Relaxed structures from a DFT study of these cases:
- Nb on Ru's site in RuAl (Pm-3m)
- Nb on Al's site in RuAl (Pm-3m)

They can include metastable forms and reference structures, such as a clean host or a free molecule. Learned potentials proposed many of the starting structures, and made any amorphous part.

A periodic cell (Al108NbRu107), relaxed in r2SCAN:
216
Lattice="8.9509 8.9509 8.9509 -8.9509 8.9509 -8.9509 -8.9509 -8.9509 8.9509" pbc="T T T"
Al -7.352 7.352 -7.352
Ru -8.951 5.953 -5.953
Ru -5.953 8.951 -5.953
Ru -5.933 5.933 -5.933
Al -10.438 4.466 -4.466
Al -7.464 4.466 -4.466
Al -4.475 4.475 -4.475
Al -7.465 7.465 -4.485
Al -4.466 7.464 -4.466
Al -4.466 10.438 -4.466
Ru -11.933 2.98 -2.98
Ru -8.951 2.976 -2.976
Ru -5.969 2.98 -2.98
Ru -3.018 3.018 -3.018
Ru -8.951 5.968 -2.981
Ru -5.971 5.971 -2.982
Ru -2.98 5.969 -2.98
Ru -5.968 8.951 -2.981
Ru -2.976 8.951 -2.976
Ru -2.98 11.933 -2.98
Al -1.599 1.599 -1.599
Al -13.436 1.485 -1.485
Al -10.447 1.487 -1.487
Al -7.455 1.487 -1.487
Al -4.466 1.485 -1.485
Al -10.442 4.475 -1.491
Al -7.459 4.475 -1.491
Al -4.485 4.485 -1.487
Al -1.485 4.466 -1.485
Al -7.464 7.464 -1.496
Al -4.475 7.459 -1.491
Al -1.487 7.455 -1.487
Al -4.475 10.442 -1.491
Al -1.487 10.447 -1.487
Al -1.485 13.436 -1.485
Ru -15.063 0 0
Ru -11.945 0 0
Ru -8.951 0 0
Ru -5.957 0 0
Ru -2.839 0 0
Nb 0 0 0
Ru 0 2.839 0
Ru -11.932 2.982 0
Ru -8.951 2.984 0
Ru -5.97 2.982 0
Ru -2.998 2.998 0
Ru -8.951 5.967 0
Ru -5.975 5.975 0
Ru -2.982 5.97 0
Ru 0 5.957 0
Ru -5.967 8.951 0
Ru -2.984 8.951 0
Ru 0 8.951 0
Ru -2.982 11.932 0
Ru 0 11.945 0
Ru 0 15.063 0
Al -13.436 -1.485 1.485
Al -10.447 -1.487 1.487
Al -7.455 -1.487 1.487
Al -4.466 -1.485 1.485
Al -13.436 1.485 1.485
Al -10.447 1.487 1.487
Al -7.455 1.487 1.487
Al -4.466 1.485 1.485
Al -10.442 4.475 1.491
Al -7.459 4.475 1.491
Al -4.485 4.485 1.487
Al -1.485 4.466 1.485
Al 1.485 4.466 1.485
Al -7.464 7.464 1.496
Al -4.475 7.459 1.491
Al -1.487 7.455 1.487
Al 1.487 7.455 1.487
Al -4.475 10.442 1.491
Al -1.487 10.447 1.487
Al 1.487 10.447 1.487
Al -1.485 13.436 1.485
Al 1.485 13.436 1.485
Al -1.599 -1.599 1.599
Al -1.599 1.599 1.599
Al 1.599 1.599 1.599
Ru 0 0 2.839
Ru -11.933 -2.98 2.98
Ru -8.951 -2.976 2.976
Ru -5.969 -2.98 2.98
Ru -3.018 -3.018 3.018
Ru -11.932 0 2.982
Ru -8.951 0 2.984
Ru -5.97 0 2.982
Ru -2.998 0 2.998
Ru -11.933 2.98 2.98
Ru -8.951 2.976 2.976
Ru -5.969 2.98 2.98
Ru -3.018 3.018 3.018
Ru 0 2.998 2.998
Ru 3.018 3.018 3.018
Ru -8.951 5.968 2.981
Ru -5.971 5.971 2.982
Ru -2.98 5.969 2.98
Ru 0 5.97 2.982
Ru 2.98 5.969 2.98
Ru -5.968 8.951 2.981
Ru -2.976 8.951 2.976
Ru 0 8.951 2.984
Ru 2.976 8.951 2.976
Ru -2.98 11.933 2.98
Ru 0 11.932 2.982
Ru 2.98 11.933 2.98
Al -10.438 -4.466 4.466
Al -7.464 -4.466 4.466
Al -4.475 -4.475 4.475
Al -10.442 -1.491 4.475
Al -7.459 -1.491 4.475
Al -4.485 -1.487 4.485
Al -1.485 -1.485 4.466
Al -10.442 1.491 4.475
Al -7.459 1.491 4.475
Al -4.485 1.487 4.485
Al -1.485 1.485 4.466
Al 1.485 1.485 4.466
Al -10.438 4.466 4.466
Al -7.464 4.466 4.466
Al -4.475 4.475 4.475
Al -1.487 4.485 4.485
Al 1.487 4.485 4.485
Al 4.475 4.475 4.475
Al -7.465 7.465 4.485
Al -4.466 7.464 4.466
Al -1.491 7.459 4.475
Al 1.491 7.459 4.475
Al 4.466 7.464 4.466
Al -4.466 10.438 4.466
Al -1.491 10.442 4.475
Al 1.491 10.442 4.475
Al 4.466 10.438 4.466
Ru -5.933 -5.933 5.933
Ru -5.933 5.933 5.933
Ru 5.933 5.933 5.933
Ru -8.951 -5.953 5.953
Ru -8.951 -2.981 5.968
Ru -5.971 -2.982 5.971
Ru -2.98 -2.98 5.969
Ru -8.951 0 5.967
Ru -5.975 0 5.975
Ru -2.982 0 5.97
Ru 0 0 5.957
Ru -8.951 2.981 5.968
Ru -5.971 2.982 5.971
Ru -2.98 2.98 5.969
Ru 0 2.982 5.97
Ru 2.98 2.98 5.969
Ru -8.951 5.953 5.953
Ru -2.982 5.971 5.971
Ru 0 5.975 5.975
Ru 2.982 5.971 5.971
Ru -5.953 8.951 5.953
Ru -2.981 8.951 5.968
Ru 0 8.951 5.967
Ru 2.981 8.951 5.968
Ru 5.953 8.951 5.953
Al -7.352 -7.352 7.352
Al -7.352 7.352 7.352
Al 7.352 7.352 7.352
Al -7.465 -4.485 7.465
Al -4.466 -4.466 7.464
Al -7.464 -1.496 7.464
Al -4.475 -1.491 7.459
Al -1.487 -1.487 7.455
Al -7.464 1.496 7.464
Al -4.475 1.491 7.459
Al -1.487 1.487 7.455
Al 1.487 1.487 7.455
Al -7.465 4.485 7.465
Al -4.466 4.466 7.464
Al -1.491 4.475 7.459
Al 1.491 4.475 7.459
Al 4.466 4.466 7.464
Al -4.485 7.465 7.465
Al -1.496 7.464 7.464
Al 1.496 7.464 7.464
Al 4.485 7.465 7.465
Ru -5.953 -5.953 8.951
Ru -5.968 -2.981 8.951
Ru -2.976 -2.976 8.951
Ru -5.967 0 8.951
Ru -2.984 0 8.951
Ru 0 0 8.951
Ru -5.968 2.981 8.951
Ru -2.976 2.976 8.951
Ru 0 2.984 8.951
Ru 2.976 2.976 8.951
Ru -5.953 5.953 8.951
Ru -2.981 5.968 8.951
Ru 0 5.967 8.951
Ru 2.981 5.968 8.951
Ru 5.953 5.953 8.951
Al -4.466 -4.466 10.438
Al -4.475 -1.491 10.442
Al -1.487 -1.487 10.447
Al -4.475 1.491 10.442
Al -1.487 1.487 10.447
Al 1.487 1.487 10.447
Al -4.466 4.466 10.438
Al -1.491 4.475 10.442
Al 1.491 4.475 10.442
Al 4.466 4.466 10.438
Ru -2.98 -2.98 11.933
Ru -2.982 0 11.932
Ru 0 0 11.945
Ru -2.98 2.98 11.933
Ru 0 2.982 11.932
Ru 2.98 2.98 11.933
Al -1.485 -1.485 13.436
Al -1.485 1.485 13.436
Al 1.485 1.485 13.436
Ru 0 0 15.063

A periodic cell (Al107NbRu108), relaxed in r2SCAN:
216
Lattice="8.9509 8.9509 8.9509 -8.9509 8.9509 -8.9509 -8.9509 -8.9509 8.9509" pbc="T T T"
Ru -8.953 5.969 -5.965
Ru -5.965 5.969 -5.965
Ru -5.944 8.928 -5.944
Al -10.441 4.475 -4.477
Al -7.459 4.476 -4.476
Al -4.477 4.475 -4.477
Al -7.459 7.446 -4.462
Al -4.458 7.442 -4.458
Al -4.462 10.443 -4.462
Ru -8.95 2.983 -2.984
Ru -5.968 2.983 -2.984
Ru -8.951 5.963 -2.979
Ru -5.967 5.963 -2.979
Ru -2.984 5.967 -2.984
Ru -5.965 8.949 -2.985
Ru -2.979 8.951 -2.979
Ru -2.979 11.935 -2.979
Al -10.444 1.492 -1.491
Al -7.459 1.492 -1.492
Al -4.474 1.492 -1.491
Al -10.442 4.474 -1.49
Al -7.459 4.473 -1.489
Al -4.476 4.474 -1.49
Al -1.509 4.492 -1.509
Al -7.459 7.46 -1.493
Al -4.477 7.461 -1.492
Al -1.49 7.459 -1.49
Al -4.476 10.443 -1.493
Al -1.489 10.443 -1.489
Al -1.49 13.426 -1.49
Ru -8.951 0.001 0.001
Ru -5.967 0.001 0.001
Ru -11.936 2.986 -0.002
Ru -8.951 2.983 0.001
Ru -5.967 2.983 0.001
Ru -2.982 2.986 -0.002
Ru -0.023 3.007 -0.023
Ru -8.95 5.967 0.001
Ru -5.968 5.967 0.001
Ru -2.988 5.972 0
Ru -0.002 5.966 -0.002
Ru -5.968 8.952 0
Ru -2.984 8.952 0.001
Ru 0.001 8.951 0.001
Ru -2.984 11.934 0.001
Ru 0.001 11.934 0.001
Ru -0.002 14.919 -0.002
Al -10.444 -1.491 1.492
Al -7.459 -1.492 1.492
Al -4.474 -1.491 1.492
Al -13.412 1.492 1.492
Al -10.444 1.492 1.492
Al -7.459 1.492 1.492
Al -4.474 1.492 1.492
Al -1.507 1.492 1.492
Nb 1.492 1.492 1.492
Al -10.444 4.475 1.492
Al -7.459 4.476 1.492
Al -4.474 4.475 1.492
Al -1.505 4.489 1.492
Al 1.492 4.49 1.492
Al -7.459 7.459 1.492
Al -4.478 7.462 1.492
Al -1.491 7.458 1.492
Al 1.492 7.458 1.492
Al -4.475 10.443 1.492
Al -1.492 10.443 1.492
Al 1.492 10.443 1.492
Al -1.491 13.427 1.492
Al 1.492 13.428 1.492
Al 1.492 16.395 1.492
Ru -8.95 -2.984 2.983
Ru -5.968 -2.984 2.983
Ru -11.936 -0.002 2.986
Ru -8.951 0.001 2.983
Ru -5.967 0.001 2.983
Ru -2.982 -0.002 2.986
Ru -0.023 -0.023 3.007
Ru -11.936 2.986 2.986
Ru -8.951 2.983 2.983
Ru -5.967 2.983 2.983
Ru -2.982 2.986 2.986
Ru -0.023 3.007 3.007
Ru 3.007 3.007 3.007
Ru -8.95 5.967 2.983
Ru -5.968 5.967 2.983
Ru -2.988 5.972 2.984
Ru -0.002 5.966 2.986
Ru 2.986 5.966 2.986
Ru -5.968 8.952 2.984
Ru -2.984 8.952 2.983
Ru 0.001 8.951 2.983
Ru 2.983 8.951 2.983
Ru -2.984 11.934 2.983
Ru 0.001 11.934 2.983
Ru 2.983 11.934 2.983
Al -10.441 -4.477 4.475
Al -7.459 -4.476 4.476
Al -4.477 -4.477 4.475
Al -10.442 -1.49 4.474
Al -7.459 -1.489 4.473
Al -4.476 -1.49 4.474
Al -1.509 -1.509 4.492
Al -10.444 1.492 4.475
Al -7.459 1.492 4.476
Al -4.474 1.492 4.475
Al -1.505 1.492 4.489
Al 1.492 1.492 4.49
Al -10.442 4.474 4.474
Al -7.459 4.473 4.473
Al -4.476 4.474 4.474
Al -1.509 4.492 4.492
Al 1.492 4.489 4.489
Al 4.492 4.492 4.492
Al -7.459 7.46 4.476
Al -4.477 7.461 4.475
Al -1.49 7.459 4.474
Al 1.492 7.458 4.475
Al 4.474 7.459 4.474
Al -4.476 10.443 4.476
Al -1.489 10.443 4.473
Al 1.492 10.443 4.476
Al 4.473 10.443 4.473
Ru -8.953 -5.965 5.969
Ru -5.965 -5.965 5.969
Ru -8.951 -2.979 5.963
Ru -5.967 -2.979 5.963
Ru -2.984 -2.984 5.967
Ru -8.95 0.001 5.967
Ru -5.968 0.001 5.967
Ru -2.988 0 5.972
Ru -0.002 -0.002 5.966
Ru -8.95 2.983 5.967
Ru -5.968 2.983 5.967
Ru -2.988 2.984 5.972
Ru -0.002 2.986 5.966
Ru 2.986 2.986 5.966
Ru -8.951 5.963 5.963
Ru -5.967 5.963 5.963
Ru -2.984 5.967 5.967
Ru 0 5.972 5.972
Ru 2.984 5.972 5.972
Ru 5.967 5.967 5.967
Ru -5.965 8.949 5.969
Ru -2.979 8.951 5.963
Ru 0.001 8.952 5.967
Ru 2.983 8.952 5.967
Ru 5.963 8.951 5.963
Ru -2.979 11.935 5.963
Ru 5.963 11.935 5.963
Al -7.459 -4.462 7.446
Al -4.458 -4.458 7.442
Al -7.459 7.446 7.446
Al -4.458 7.442 7.442
Al 7.442 7.442 7.442
Al -4.462 10.443 7.446
Al 7.446 10.443 7.446
Al -7.459 -1.493 7.46
Al -4.477 -1.492 7.461
Al -1.49 -1.49 7.459
Al -7.459 1.492 7.459
Al -4.478 1.492 7.462
Al -1.491 1.492 7.458
Al 1.492 1.492 7.458
Al -7.459 4.476 7.46
Al -4.477 4.475 7.461
Al -1.49 4.474 7.459
Al 1.492 4.475 7.458
Al 4.474 4.474 7.459
Al -1.492 7.461 7.461
Al 1.492 7.462 7.462
Al 4.475 7.461 7.461
Ru -5.944 -5.944 8.928
Ru -5.965 -2.985 8.949
Ru -5.965 5.969 8.949
Ru -5.944 8.928 8.928
Ru -2.985 8.949 8.949
Ru 5.969 8.949 8.949
Ru 8.928 8.928 8.928
Ru -2.979 -2.979 8.951
Ru -5.968 0 8.952
Ru -2.984 0.001 8.952
Ru 0.001 0.001 8.951
Ru -5.968 2.984 8.952
Ru -2.984 2.983 8.952
Ru 0.001 2.983 8.951
Ru 2.983 2.983 8.951
Ru -2.979 5.963 8.951
Ru 0.001 5.967 8.952
Ru 2.983 5.967 8.952
Ru 5.963 5.963 8.951
Al -4.462 -4.462 10.443
Al -4.476 -1.493 10.443
Al -1.489 -1.489 10.443
Al -4.475 1.492 10.443
Al -1.492 1.492 10.443
Al 1.492 1.492 10.443
Al -4.476 4.476 10.443
Al -1.489 4.473 10.443
Al 1.492 4.476 10.443
Al 4.473 4.473 10.443
Al -4.462 7.446 10.443
Al 7.446 7.446 10.443
Ru -2.979 -2.979 11.935
Ru -2.984 0.001 11.934
Ru 0.001 0.001 11.934
Ru -2.984 2.983 11.934
Ru 0.001 2.983 11.934
Ru 2.983 2.983 11.934
Ru -2.979 5.963 11.935
Ru 5.963 5.963 11.935
Al -1.49 -1.49 13.426
Al -1.491 1.492 13.427
Al 1.492 1.492 13.428
Ru -0.002 -0.002 14.919
Al 1.492 1.492 16.395
